Relaxed point defects in Zn4MgO5 (Cmc21)

Each is one defect in a periodic cell, named by the atoms that it adds and removes. Nearby atoms may have rearranged, and its site needn't be the most stable one. Unless it was free, the lattice is the bulk crystal's, which may come from another functional.

O in place of one Zn atom (Mg12O61Zn47, charge -1, atomic moments summing to 0.9 μB), loosely relaxed in r2SCAN:
120
Lattice="9.7432 0 0 0 0 -10.3765 4.8716 14.0182 0" pbc="T T T"
Zn 9.745 7.512 -10.373
Mg 8.114 10.271 -10.358
Mg 11.359 10.278 -10.361
Zn 6.49 13.061 -10.359
Zn 9.727 13.07 -10.351
Zn 13.013 13.053 -10.356
Zn 6.501 1.692 -10.293
Zn 9.766 1.875 -10.349
Zn 8.273 4.771 -10.284
O 3.233 1.862 -8.397
O 6.5 1.867 -8.359
O 9.727 1.888 -8.366
O 8.131 4.674 -8.354
O 11.344 4.665 -8.4
O 3.226 7.502 -8.425
O 6.504 7.506 -8.42
O 9.734 7.488 -8.389
O 4.862 10.281 -8.407
O 8.121 10.291 -8.391
O 11.354 10.293 -8.394
O 6.491 13.071 -8.374
O 9.745 13.089 -8.37
O 12.993 13.081 -8.372
O 4.869 4.664 -7.939
Zn 4.866 6.544 -7.861
Zn 1.612 0.933 -7.783
Zn 4.851 0.949 -7.765
Mg 3.23 3.745 -7.814
Mg 6.503 3.749 -7.769
Mg 9.748 3.753 -7.754
Zn 11.375 6.535 -7.805
Zn 8.098 6.562 -7.775
Zn 12.981 9.349 -7.767
Zn 6.487 9.357 -7.766
Zn 9.738 9.353 -7.754
Zn 4.872 12.139 -7.755
Zn 8.122 12.155 -7.753
Zn 11.368 12.155 -7.751
Zn 8.124 0.928 -7.74
O 1.594 0.92 -5.8
O 4.865 0.936 -5.787
O 8.115 0.925 -5.765
O 3.143 3.695 -5.829
O 6.553 3.701 -5.789
O 9.721 3.74 -5.793
O 4.857 6.642 -5.833
O 8.112 6.554 -5.798
O 11.345 6.557 -5.821
O 6.495 9.392 -5.794
O 9.734 9.379 -5.778
O 12.97 9.39 -5.794
O 4.866 12.131 -5.777
O 8.118 12.147 -5.774
O 11.362 12.147 -5.773
Zn 4.838 4.686 -5.442
Zn 3.222 1.865 -5.183
Zn 9.736 1.877 -5.153
Zn 11.345 4.687 -5.166
Zn 3.231 7.495 -5.209
Zn 6.477 7.499 -5.206
Zn 9.732 7.493 -5.194
Mg 4.86 10.262 -5.18
Mg 8.111 10.28 -5.172
Mg 11.357 10.28 -5.171
Zn 6.488 13.085 -5.168
Zn 9.742 13.094 -5.166
Zn 12.995 13.079 -5.158
Zn 6.485 1.868 -5.144
Zn 8.108 4.684 -5.145
O 4.816 4.685 -3.422
O 3.23 1.87 -3.214
O 6.465 1.906 -3.16
O 9.724 1.895 -3.174
O 8.087 4.678 -3.165
O 11.327 4.683 -3.203
O 3.207 7.499 -3.238
O 6.496 7.491 -3.234
O 9.732 7.496 -3.21
O 4.86 10.28 -3.213
O 8.107 10.285 -3.207
O 11.359 10.294 -3.206
O 6.488 13.088 -3.187
O 9.74 13.082 -3.183
O 12.987 13.094 -3.176
Mg 3.252 3.778 -2.658
Mg 6.391 3.819 -2.651
Zn 4.846 6.49 -2.665
Zn 4.842 0.944 -2.592
Zn 1.61 0.953 -2.572
Zn 8.095 0.959 -2.583
Mg 9.723 3.766 -2.573
Zn 11.361 6.547 -2.596
Zn 8.104 6.563 -2.608
Zn 6.478 9.335 -2.563
Zn 12.981 9.338 -2.564
Zn 9.735 9.36 -2.573
Zn 4.87 12.146 -2.573
Zn 8.11 12.152 -2.573
Zn 11.367 12.155 -2.562
O 4.864 6.73 -0.756
O 3.095 3.633 -0.747
O 5.579 4.27 -0.715
O 1.611 0.896 -0.594
O 4.869 0.914 -0.605
O 8.149 0.904 -0.596
O 6.839 3.543 -0.647
O 9.755 3.74 -0.606
O 8.128 6.566 -0.618
O 11.338 6.554 -0.613
O 6.51 9.38 -0.595
O 9.738 9.384 -0.596
O 12.963 9.38 -0.595
O 4.873 12.107 -0.595
O 8.118 12.131 -0.594
O 11.362 12.147 -0.581
Zn 3.249 1.897 -0.007
Zn 1.7 4.673 -0.003
Zn 3.258 7.452 -0.037
Zn 6.46 7.456 -0.03
Mg 4.866 10.237 -0.001

O in place of one Zn atom (Mg12O61Zn47, charge -3, atomic moments summing to 0.9 μB), loosely relaxed in r2SCAN:
120
Lattice="9.7432 0 0 0 0 -10.3765 4.8716 14.0182 0" pbc="T T T"
Zn 3.303 7.5 -10.321
Zn 6.445 7.503 -10.325
Mg 8.131 10.228 -10.337
Mg 11.356 10.229 -10.337
Mg 4.871 10.282 -10.329
O 9.744 3.233 -9.985
O 3.259 1.88 -8.427
O 6.481 1.875 -8.425
O 4.871 4.671 -8.412
O 9.741 7.494 -8.39
O 11.359 10.248 -8.364
O 4.87 10.281 -8.36
O 8.121 10.25 -8.363
O 6.52 13.035 -8.414
O 12.981 13.034 -8.413
O 9.748 13.061 -8.4
O 1.682 4.72 -8.349
O 8.058 4.721 -8.347
O 3.295 7.516 -8.336
O 6.448 7.518 -8.34
Mg 9.742 3.716 -7.99
Zn 1.663 0.905 -7.841
Zn 4.867 0.933 -7.83
Zn 8.084 0.906 -7.843
O 9.746 1.796 -7.781
Mg 3.256 3.742 -7.84
Mg 6.485 3.74 -7.841
Zn 8.103 6.565 -7.82
Zn 11.382 6.564 -7.821
Zn 8.133 12.137 -7.767
Zn 11.365 12.137 -7.77
Zn 4.881 12.175 -7.775
Zn 4.874 6.51 -7.731
Zn 9.738 9.323 -7.707
Zn 6.486 9.361 -7.697
Zn 12.994 9.363 -7.698
O 3.297 3.718 -5.879
O 6.441 3.711 -5.881
O 9.738 3.828 -5.89
O 1.717 0.863 -5.801
O 4.869 0.903 -5.845
O 8.025 0.858 -5.803
O 8.108 6.598 -5.831
O 11.372 6.6 -5.831
O 4.879 12.099 -5.796
O 8.146 12.087 -5.787
O 11.354 12.084 -5.79
O 4.87 6.539 -5.744
O 9.741 9.336 -5.731
O 6.493 9.352 -5.72
O 12.992 9.354 -5.721
Zn 9.74 1.857 -5.515
Zn 1.654 4.682 -5.342
Zn 8.076 4.681 -5.343
Zn 3.263 1.865 -5.192
Zn 6.478 1.858 -5.193
Zn 4.873 4.645 -5.151
Zn 12.989 13.048 -5.192
Zn 6.513 13.054 -5.191
Zn 9.754 13.082 -5.184
Zn 9.738 7.435 -5.134
Zn 3.23 7.459 -5.12
Zn 6.507 7.456 -5.118
Mg 8.126 10.246 -5.134
Mg 11.358 10.245 -5.134
Mg 4.871 10.258 -5.135
O 9.735 1.865 -3.415
O 1.725 4.618 -3.395
O 8.015 4.618 -3.397
O 3.259 1.864 -3.229
O 6.468 1.865 -3.231
O 4.871 4.634 -3.181
O 9.742 7.415 -3.161
O 4.87 10.214 -3.174
O 8.124 10.243 -3.171
O 11.359 10.247 -3.171
O 6.492 13.016 -3.224
O 12.998 13.02 -3.225
O 9.745 13.056 -3.197
O 3.206 7.418 -3.147
O 6.541 7.418 -3.146
Mg 9.741 3.764 -2.928
Zn 1.552 0.943 -2.641
Zn 4.862 0.928 -2.568
Zn 8.17 0.946 -2.64
Mg 3.243 3.717 -2.61
Mg 6.5 3.717 -2.611
Zn 4.876 6.514 -2.589
Zn 4.872 12.116 -2.57
Zn 8.194 6.345 -2.459
Zn 11.297 6.349 -2.462
Zn 3.23 9.288 -2.528
Zn 6.508 9.286 -2.526
Zn 9.741 9.28 -2.531
Zn 8.115 12.14 -2.54
Zn 11.379 12.145 -2.54
O 9.742 4.817 -1.33
O 1.776 0.809 -0.757
O 7.959 0.812 -0.754
O 4.868 0.949 -0.599
O 3.222 3.76 -0.641
O 6.518 3.759 -0.642
O 4.875 6.541 -0.609
O 9.744 9.316 -0.561
O 3.264 9.38 -0.554
O 6.48 9.383 -0.554
O 4.877 12.103 -0.599
O 8.152 12.071 -0.575
O 11.35 12.073 -0.575
O 8.026 6.607 -0.507
O 11.464 6.612 -0.51
Zn 3.17 1.865 -0.044
Zn 6.564 1.865 -0.041
Zn 8.266 4.55 -0.014
Zn 11.22 4.558 -0.015
Zn 4.873 4.653 -0.018
Zn 9.744 7.385 -0.019
Zn 6.498 13.098 -0.038
Zn 9.753 13.1 -0.026
Zn 13.005 13.104 -0.037

Mg in place of one O atom (Mg13O59Zn48, charge +2), relaxed in r2SCAN:
120
Lattice="9.7432 0 0 0 0 -10.3765 4.8716 14.0182 0" pbc="T T T"
Zn 3.282 1.767 -10.352
Zn 6.461 1.769 -10.351
Zn 9.74 1.863 -10.333
Zn 4.876 4.667 -10.324
Zn 3.208 7.446 -10.296
Zn 6.534 7.448 -10.297
Mg 8.097 10.306 -10.333
Mg 11.389 10.303 -10.332
Mg 9.743 5.772 -9.533
O 8.247 4.789 -8.459
O 11.238 4.787 -8.462
O 9.742 1.879 -8.373
O 3.219 1.955 -8.391
O 6.519 1.957 -8.392
O 4.87 4.687 -8.367
O 8.175 10.22 -8.365
O 11.304 10.215 -8.364
O 4.87 10.26 -8.425
O 6.509 13.069 -8.412
O 9.749 13.118 -8.423
O 12.983 13.07 -8.41
O 3.171 7.445 -8.317
O 6.56 7.443 -8.317
Zn 1.634 0.913 -7.786
Zn 8.103 0.918 -7.787
Zn 4.868 0.984 -7.818
Mg 3.198 3.831 -7.78
Mg 6.543 3.833 -7.78
Zn 4.865 6.57 -7.752
Zn 9.735 9.137 -7.755
Zn 6.489 9.363 -7.759
Zn 12.994 9.365 -7.758
Zn 4.876 12.148 -7.781
Zn 8.15 12.148 -7.792
Zn 11.346 12.142 -7.791
Mg 9.743 3.685 -7.688
Zn 8.279 6.79 -7.595
Zn 11.2 6.786 -7.593
O 1.608 0.947 -5.811
O 4.867 0.95 -5.844
O 8.125 0.946 -5.812
O 9.743 3.745 -5.753
O 3.219 3.768 -5.817
O 6.522 3.766 -5.818
O 4.871 6.555 -5.778
O 3.264 9.352 -5.785
O 6.481 9.351 -5.787
O 4.882 12.128 -5.806
O 11.378 12.15 -5.823
O 8.128 12.151 -5.824
O 9.744 9.333 -5.738
O 8.136 6.557 -5.649
O 11.35 6.559 -5.646
Zn 3.241 1.86 -5.219
Zn 6.49 1.859 -5.221
Zn 4.873 4.673 -5.204
Mg 4.874 10.278 -5.165
Mg 8.1 10.291 -5.245
Mg 11.388 10.29 -5.242
Zn 6.505 13.085 -5.211
Zn 9.755 13.092 -5.223
Zn 13.006 13.085 -5.212
Zn 9.735 1.844 -5.14
Zn 1.619 4.657 -5.111
Zn 8.122 4.655 -5.114
Zn 3.277 7.506 -5.141
Zn 6.467 7.505 -5.144
Zn 9.741 7.515 -5.018
O 8.057 10.308 -3.275
O 11.434 10.304 -3.272
O 3.253 1.842 -3.241
O 6.487 1.843 -3.244
O 9.739 1.896 -3.162
O 4.87 4.675 -3.226
O 4.874 10.261 -3.189
O 9.747 13.036 -3.236
O 6.484 13.09 -3.226
O 13.01 13.088 -3.226
O 1.633 4.622 -3.116
O 8.108 4.617 -3.119
O 3.255 7.468 -3.142
O 6.486 7.471 -3.147
O 9.737 7.507 -2.965
Mg 3.296 3.687 -2.663
Mg 6.445 3.687 -2.664
Zn 9.744 9.602 -2.727
Zn 1.623 0.927 -2.607
Zn 4.871 0.888 -2.646
Zn 8.111 0.926 -2.608
Zn 8.034 6.471 -2.608
Zn 11.443 6.477 -2.605
Zn 4.877 12.152 -2.593
Zn 8.098 12.179 -2.592
Zn 11.396 12.176 -2.591
Mg 9.742 3.73 -2.531
Zn 4.874 6.517 -2.537
Zn 3.254 9.357 -2.541
Zn 6.496 9.359 -2.545
Zn 9.738 7.717 -0.846
O 4.872 0.876 -0.656
O 3.379 3.636 -0.698
O 6.37 3.636 -0.699
O 9.743 9.561 -0.698
O 1.609 0.965 -0.615
O 8.131 0.963 -0.616
O 6.526 9.304 -0.562
O 12.961 9.302 -0.559
O 4.872 12.107 -0.613
O 8.09 12.143 -0.613
O 11.398 12.139 -0.613
O 9.744 3.856 -0.515
O 4.873 6.54 -0.541
O 8.245 6.462 -0.49
O 11.237 6.464 -0.483
Zn 1.848 4.462 -0.082
Zn 7.898 4.465 -0.079
Mg 4.872 10.236 -0.017
Zn 9.747 13.033 -0.027
Zn 6.47 13.093 -0.019
Zn 13.016 13.091 -0.016

Mg in place of one O atom (Mg13O59Zn48, charge +4), relaxed in r2SCAN:
120
Lattice="9.7432 0 0 0 0 -10.3765 4.8716 14.0182 0" pbc="T T T"
Mg 8.077 10.329 -10.374
Mg 11.407 10.329 -10.374
Zn 9.736 1.855 -10.333
Zn 4.874 4.657 -10.315
Zn 3.226 7.471 -10.345
Zn 6.512 7.469 -10.342
Mg 9.743 5.65 -9.573
O 6.475 13.1 -8.455
O 13.023 13.097 -8.454
O 3.228 1.894 -8.427
O 6.507 1.891 -8.425
O 9.738 1.913 -8.381
O 8.249 4.786 -8.433
O 11.239 4.785 -8.436
O 3.221 7.477 -8.358
O 6.517 7.48 -8.356
O 4.869 10.263 -8.421
O 8.105 10.277 -8.405
O 11.378 10.274 -8.405
O 9.748 13.075 -8.439
O 4.873 4.675 -8.348
Zn 1.611 0.923 -7.804
Zn 4.864 0.931 -7.831
Zn 8.122 0.92 -7.801
Mg 3.236 3.717 -7.799
Mg 6.51 3.715 -7.8
Zn 4.871 6.562 -7.765
Zn 4.88 12.156 -7.797
Zn 8.088 12.234 -7.814
Zn 11.41 12.232 -7.815
Zn 3.266 9.387 -7.739
Zn 6.473 9.39 -7.739
Mg 9.745 3.668 -7.627
Zn 9.741 9.785 -7.616
Zn 7.715 6.374 -7.431
Zn 11.765 6.374 -7.431
O 4.866 0.956 -5.862
O 8.125 12.143 -5.853
O 11.377 12.143 -5.853
O 1.61 0.958 -5.834
O 8.126 0.956 -5.832
O 3.204 3.788 -5.838
O 6.54 3.785 -5.84
O 4.874 6.561 -5.791
O 3.257 9.343 -5.778
O 6.487 9.345 -5.778
O 4.88 12.135 -5.827
O 9.743 3.758 -5.703
O 9.744 9.366 -5.739
O 8.132 6.545 -5.604
O 11.359 6.544 -5.605
Zn 6.489 1.849 -5.225
Zn 3.242 1.852 -5.224
Zn 4.875 4.661 -5.211
Mg 4.872 10.296 -5.18
Mg 8.071 10.314 -5.19
Mg 11.416 10.314 -5.19
Zn 6.499 13.096 -5.229
Zn 9.753 13.095 -5.245
Zn 13.006 13.093 -5.227
Zn 9.739 1.82 -5.132
Zn 3.312 7.538 -5.069
Zn 6.433 7.541 -5.069
Zn 1.621 4.604 -5.022
Zn 8.119 4.604 -5.023
Zn 9.747 7.538 -5.046
O 3.257 1.839 -3.259
O 6.484 1.841 -3.261
O 9.75 13.03 -3.269
O 6.483 13.092 -3.254
O 13.016 13.091 -3.251
O 9.74 1.904 -3.17
O 4.872 4.669 -3.241
O 4.87 10.255 -3.215
O 8.056 10.307 -3.242
O 11.429 10.305 -3.242
O 3.257 7.467 -3.105
O 6.478 7.47 -3.104
O 1.643 4.621 -3.043
O 8.101 4.622 -3.045
O 9.739 7.512 -2.978
Zn 4.872 0.874 -2.662
Mg 3.319 3.664 -2.653
Mg 6.426 3.665 -2.654
Zn 9.742 9.624 -2.687
Zn 1.622 0.926 -2.635
Zn 8.113 0.926 -2.633
Zn 8.045 6.493 -2.612
Zn 11.432 6.493 -2.61
Zn 4.88 12.153 -2.62
Zn 8.097 12.208 -2.605
Zn 11.402 12.205 -2.603
Mg 9.744 3.711 -2.503
Zn 4.869 6.49 -2.528
Zn 3.262 9.376 -2.533
Zn 6.478 9.379 -2.531
Zn 9.736 7.716 -0.842
O 4.866 0.861 -0.682
O 3.399 3.615 -0.685
O 6.349 3.617 -0.686
O 9.742 9.549 -0.658
O 1.59 0.98 -0.649
O 8.141 0.98 -0.647
O 6.512 9.312 -0.561
O 12.972 9.313 -0.562
O 4.873 12.106 -0.645
O 8.084 12.159 -0.634
O 11.404 12.16 -0.633
O 9.747 3.895 -0.476
O 4.87 6.519 -0.537
O 8.257 6.475 -0.42
O 11.223 6.479 -0.414
Zn 1.871 4.486 -0.192
Zn 7.881 4.483 -0.192
Zn 6.458 13.105 -0.06
Zn 13.032 13.105 -0.058
Zn 3.273 1.725 -0.012
Zn 6.457 1.727 -0.01
Mg 4.871 10.257 -0.012
Zn 9.744 13.026 -0.047

Mg in place of one O atom (Mg13O59Zn48, charge +3, atomic moments summing to 0.5 μB), relaxed in r2SCAN:
120
Lattice="9.7432 0 0 0 0 -10.3765 4.8716 14.0182 0" pbc="T T T"
Zn 3.277 1.752 -10.372
Zn 6.461 1.752 -10.368
Mg 8.087 10.319 -10.362
Mg 11.399 10.318 -10.361
Zn 9.739 1.863 -10.332
Zn 4.875 4.661 -10.32
Zn 3.22 7.463 -10.337
Zn 6.521 7.464 -10.34
Mg 9.744 5.761 -9.51
O 3.223 1.922 -8.41
O 6.509 1.919 -8.406
O 9.741 1.89 -8.375
O 4.872 4.676 -8.358
O 8.238 4.773 -8.444
O 11.25 4.772 -8.447
O 3.217 7.462 -8.353
O 6.519 7.466 -8.356
O 11.349 10.248 -8.392
O 4.867 10.264 -8.424
O 8.128 10.253 -8.394
O 6.494 13.082 -8.425
O 9.75 13.089 -8.43
O 13.004 13.083 -8.423
Zn 1.625 0.917 -7.791
Zn 4.861 0.95 -7.829
Zn 8.111 0.92 -7.791
Mg 3.221 3.768 -7.788
Mg 6.523 3.767 -7.788
Zn 4.871 6.555 -7.754
Zn 3.26 9.369 -7.753
Zn 6.474 9.372 -7.755
Zn 4.879 12.152 -7.783
Zn 8.121 12.189 -7.798
Zn 11.38 12.186 -7.798
Mg 9.744 3.67 -7.662
Zn 9.736 9.491 -7.681
Zn 7.982 6.559 -7.535
Zn 11.504 6.55 -7.525
O 4.865 0.949 -5.856
O 8.125 0.95 -5.819
O 1.608 0.951 -5.819
O 3.215 3.771 -5.826
O 6.529 3.77 -5.826
O 4.87 6.555 -5.781
O 3.259 9.341 -5.785
O 6.483 9.345 -5.787
O 4.881 12.129 -5.812
O 8.127 12.145 -5.834
O 11.378 12.145 -5.834
O 9.743 3.752 -5.733
O 9.743 9.346 -5.739
O 8.125 6.553 -5.626
O 11.355 6.552 -5.619
Zn 3.242 1.853 -5.219
Zn 6.487 1.852 -5.221
Zn 4.874 4.663 -5.205
Mg 4.871 10.284 -5.175
Mg 8.082 10.302 -5.216
Mg 11.405 10.301 -5.215
Zn 6.502 13.09 -5.217
Zn 9.755 13.094 -5.231
Zn 13.007 13.089 -5.216
Zn 9.737 1.833 -5.135
Zn 1.623 4.627 -5.074
Zn 8.12 4.628 -5.076
Zn 3.296 7.517 -5.096
Zn 6.441 7.523 -5.101
Zn 9.737 7.519 -5.038
O 6.487 1.844 -3.25
O 8.058 10.311 -3.261
O 11.432 10.309 -3.26
O 3.253 1.842 -3.248
O 9.739 1.902 -3.165
O 4.872 4.669 -3.231
O 4.872 10.26 -3.205
O 9.75 13.034 -3.25
O 6.483 13.091 -3.237
O 13.015 13.09 -3.236
O 1.636 4.622 -3.088
O 8.106 4.621 -3.09
O 3.254 7.466 -3.119
O 6.481 7.471 -3.123
O 9.736 7.512 -2.974
Zn 4.871 0.884 -2.656
Mg 3.305 3.678 -2.654
Mg 6.439 3.678 -2.654
Zn 9.745 9.611 -2.713
Zn 1.621 0.927 -2.618
Zn 8.112 0.927 -2.617
Zn 8.041 6.483 -2.612
Zn 11.431 6.485 -2.61
Zn 4.88 12.152 -2.6
Zn 8.098 12.197 -2.595
Zn 11.401 12.194 -2.595
Mg 9.743 3.724 -2.514
Zn 4.871 6.5 -2.534
Zn 3.257 9.366 -2.544
Zn 6.488 9.371 -2.546
Zn 9.737 7.719 -0.84
O 4.871 0.871 -0.67
O 3.382 3.632 -0.688
O 6.367 3.632 -0.687
O 9.743 9.56 -0.686
O 1.6 0.972 -0.63
O 8.138 0.97 -0.628
O 6.518 9.316 -0.571
O 12.969 9.314 -0.569
O 4.874 12.11 -0.623
O 8.087 12.155 -0.622
O 11.403 12.153 -0.621
O 9.745 3.874 -0.493
O 4.872 6.528 -0.545
O 8.251 6.473 -0.457
O 11.233 6.476 -0.451
Zn 1.848 4.482 -0.13
Zn 7.901 4.482 -0.126
Mg 4.871 10.249 -0.015
Zn 9.747 13.033 -0.036
Zn 6.466 13.101 -0.029
Zn 13.025 13.1 -0.028

Zn in place of one O atom (Mg12O59Zn49, charge +2), relaxed in r2SCAN:
120
Lattice="9.7432 0 0 0 0 -10.3765 4.8716 14.0182 0" pbc="T T T"
Zn 1.638 4.629 -10.352
Zn 8.101 4.623 -10.355
Zn 6.478 7.464 -10.354
Mg 8.101 10.272 -10.353
Mg 11.386 10.278 -10.354
Zn 3.26 7.463 -10.349
Mg 4.871 10.269 -10.342
Zn 9.75 13.099 -10.346
Zn 9.77 8.078 -9.015
O 3.236 1.88 -8.402
O 6.493 1.883 -8.401
O 9.733 1.887 -8.422
O 4.871 4.66 -8.412
O 8.124 4.691 -8.378
O 11.359 4.683 -8.374
O 3.198 7.471 -8.36
O 6.536 7.48 -8.368
O 4.868 10.265 -8.377
O 8.148 10.274 -8.366
O 11.323 10.257 -8.363
O 6.482 13.087 -8.412
O 9.75 13.073 -8.365
O 13.013 13.08 -8.411
Zn 1.604 0.947 -7.8
Zn 8.118 0.942 -7.801
Zn 4.864 0.952 -7.787
Mg 3.256 3.743 -7.801
Mg 6.487 3.746 -7.799
Mg 9.739 3.734 -7.806
Zn 4.875 6.518 -7.82
Zn 8.142 6.528 -7.754
Zn 4.88 12.155 -7.765
Zn 8.088 12.231 -7.76
Zn 11.409 12.22 -7.76
Zn 11.34 6.512 -7.731
Zn 3.251 9.354 -7.728
Zn 6.489 9.359 -7.732
Zn 9.728 9.888 -7.355
O 1.615 0.93 -5.82
O 4.862 0.925 -5.811
O 8.108 0.928 -5.821
O 3.256 3.741 -5.835
O 6.487 3.742 -5.834
O 9.742 3.731 -5.845
O 4.87 6.536 -5.84
O 8.144 6.561 -5.779
O 11.338 6.559 -5.76
O 6.506 9.379 -5.764
O 12.978 9.374 -5.76
O 4.881 12.13 -5.793
O 8.134 12.107 -5.789
O 11.371 12.105 -5.788
O 9.741 9.413 -5.526
Zn 3.237 1.862 -5.201
Zn 6.484 1.862 -5.202
Zn 9.73 1.855 -5.198
Zn 1.624 4.622 -5.213
Zn 8.12 4.628 -5.217
Zn 4.872 4.662 -5.179
Zn 3.274 7.489 -5.223
Zn 6.468 7.492 -5.236
Mg 4.87 10.277 -5.173
Zn 6.503 13.091 -5.199
Zn 9.756 13.089 -5.189
Zn 13.006 13.09 -5.199
Zn 9.735 7.474 -5.111
Mg 8.046 10.311 -5.032
Mg 11.437 10.308 -5.032
O 6.449 7.508 -3.251
O 3.246 1.854 -3.224
O 6.483 1.853 -3.225
O 9.735 1.865 -3.221
O 1.628 4.597 -3.236
O 4.87 4.65 -3.199
O 8.111 4.594 -3.24
O 3.294 7.503 -3.24
O 4.87 10.275 -3.205
O 6.506 13.065 -3.217
O 9.75 13.052 -3.205
O 12.995 13.065 -3.217
O 8.101 10.275 -3.073
O 11.389 10.277 -3.072
O 9.739 7.442 -3.039
Zn 7.943 6.43 -2.743
Zn 11.537 6.433 -2.736
Zn 1.614 0.927 -2.62
Zn 4.863 0.919 -2.609
Zn 8.11 0.927 -2.618
Mg 3.259 3.701 -2.607
Mg 6.481 3.7 -2.608
Mg 9.741 3.716 -2.605
Zn 4.878 6.509 -2.591
Zn 9.746 9.404 -2.627
Zn 4.881 12.157 -2.585
Zn 3.295 9.333 -2.511
Zn 6.447 9.335 -2.515
Zn 8.119 12.203 -2.528
Zn 11.383 12.205 -2.526
Zn 9.736 7.237 -0.944
O 8.02 6.473 -0.711
O 11.455 6.481 -0.702
O 1.613 0.931 -0.637
O 4.86 0.922 -0.623
O 8.108 0.929 -0.635
O 3.246 3.724 -0.639
O 6.492 3.721 -0.64
O 9.743 3.757 -0.633
O 4.869 6.537 -0.611
O 4.88 12.115 -0.608
O 8.138 12.119 -0.561
O 11.361 12.124 -0.558
O 3.247 9.341 -0.54
O 6.495 9.342 -0.545
O 9.746 9.179 -0.37
Zn 6.481 1.849 -0.003
Zn 3.235 1.85 -0.003
Zn 9.731 1.859 -0.023
Zn 4.871 4.645 -0.012
Zn 6.492 13.09 -0.019
Zn 13.013 13.088 -0.018

Zn in place of one O atom (Mg12O59Zn49, charge +4), relaxed in r2SCAN:
120
Lattice="9.7432 0 0 0 0 -10.3765 4.8716 14.0182 0" pbc="T T T"
Mg 8.08 10.327 -10.372
Mg 11.401 10.326 -10.371
Zn 9.739 1.824 -10.345
Zn 4.875 4.659 -10.321
Zn 3.238 7.48 -10.339
Zn 6.499 7.478 -10.337
Zn 9.742 5.739 -9.486
O 6.475 13.095 -8.455
O 13.021 13.094 -8.454
O 3.229 1.894 -8.429
O 6.504 1.89 -8.426
O 9.739 1.903 -8.39
O 4.873 4.681 -8.352
O 8.245 4.778 -8.412
O 11.244 4.779 -8.415
O 3.229 7.484 -8.356
O 6.517 7.484 -8.353
O 4.87 10.265 -8.423
O 8.104 10.276 -8.404
O 11.378 10.274 -8.402
O 9.747 13.074 -8.441
Zn 1.615 0.921 -7.81
Zn 4.862 0.929 -7.831
Zn 8.118 0.92 -7.808
Mg 3.25 3.714 -7.801
Mg 6.496 3.712 -7.802
Zn 4.874 6.56 -7.754
Zn 4.878 12.157 -7.796
Zn 8.088 12.233 -7.813
Zn 11.408 12.232 -7.813
Zn 3.268 9.394 -7.735
Zn 6.471 9.395 -7.736
Mg 9.745 3.658 -7.637
Zn 9.74 9.786 -7.616
Zn 7.746 6.402 -7.444
Zn 11.751 6.399 -7.444
O 4.865 0.955 -5.861
O 8.125 12.141 -5.852
O 11.374 12.142 -5.851
O 1.614 0.954 -5.84
O 8.119 0.953 -5.839
O 3.211 3.784 -5.843
O 6.531 3.781 -5.845
O 4.874 6.56 -5.781
O 3.256 9.344 -5.773
O 6.486 9.346 -5.774
O 4.879 12.135 -5.827
O 9.743 3.75 -5.711
O 9.744 9.368 -5.74
O 11.357 6.549 -5.612
O 8.137 6.551 -5.609
Zn 6.487 1.85 -5.222
Zn 3.242 1.852 -5.22
Zn 4.873 4.659 -5.203
Mg 4.871 10.297 -5.176
Mg 8.073 10.315 -5.187
Mg 11.414 10.316 -5.187
Zn 6.5 13.095 -5.231
Zn 9.751 13.095 -5.242
Zn 13.004 13.093 -5.229
Zn 9.737 1.807 -5.146
Zn 8.116 4.602 -5.051
Zn 3.311 7.538 -5.07
Zn 6.435 7.541 -5.07
Zn 1.625 4.603 -5.048
Zn 9.749 7.544 -5.048
O 3.257 1.848 -3.254
O 6.486 1.851 -3.257
O 9.749 13.036 -3.266
O 6.485 13.085 -3.257
O 13.011 13.085 -3.254
O 9.741 1.881 -3.187
O 4.872 4.669 -3.232
O 4.87 10.253 -3.211
O 8.06 10.305 -3.24
O 11.424 10.301 -3.239
O 1.641 4.623 -3.067
O 8.105 4.624 -3.07
O 3.257 7.468 -3.103
O 6.484 7.47 -3.103
O 9.742 7.507 -2.976
Zn 4.874 0.881 -2.662
Zn 9.741 9.616 -2.674
Zn 1.628 0.92 -2.638
Zn 8.109 0.921 -2.636
Mg 3.313 3.672 -2.639
Mg 6.434 3.674 -2.64
Zn 8.052 6.49 -2.63
Zn 11.431 6.489 -2.627
Zn 4.879 12.154 -2.621
Zn 8.1 12.207 -2.605
Zn 11.398 12.202 -2.603
Mg 9.744 3.693 -2.548
Zn 4.871 6.493 -2.528
Zn 3.26 9.377 -2.533
Zn 6.48 9.38 -2.531
Zn 9.734 7.703 -0.82
O 4.868 0.871 -0.682
O 1.602 0.963 -0.654
O 8.132 0.964 -0.652
O 3.374 3.638 -0.668
O 6.374 3.639 -0.669
O 9.74 9.536 -0.652
O 6.512 9.316 -0.561
O 12.97 9.318 -0.562
O 4.871 12.106 -0.647
O 8.089 12.155 -0.635
O 11.396 12.153 -0.634
O 9.746 3.813 -0.536
O 4.869 6.525 -0.539
O 8.244 6.479 -0.411
O 11.234 6.483 -0.406
Zn 1.809 4.474 -0.184
Zn 7.94 4.471 -0.181
Zn 6.463 13.096 -0.059
Zn 13.023 13.096 -0.058
Zn 3.271 1.738 -0.016
Zn 6.461 1.74 -0.013
Mg 4.87 10.26 -0.013
Zn 9.744 13.033 -0.05
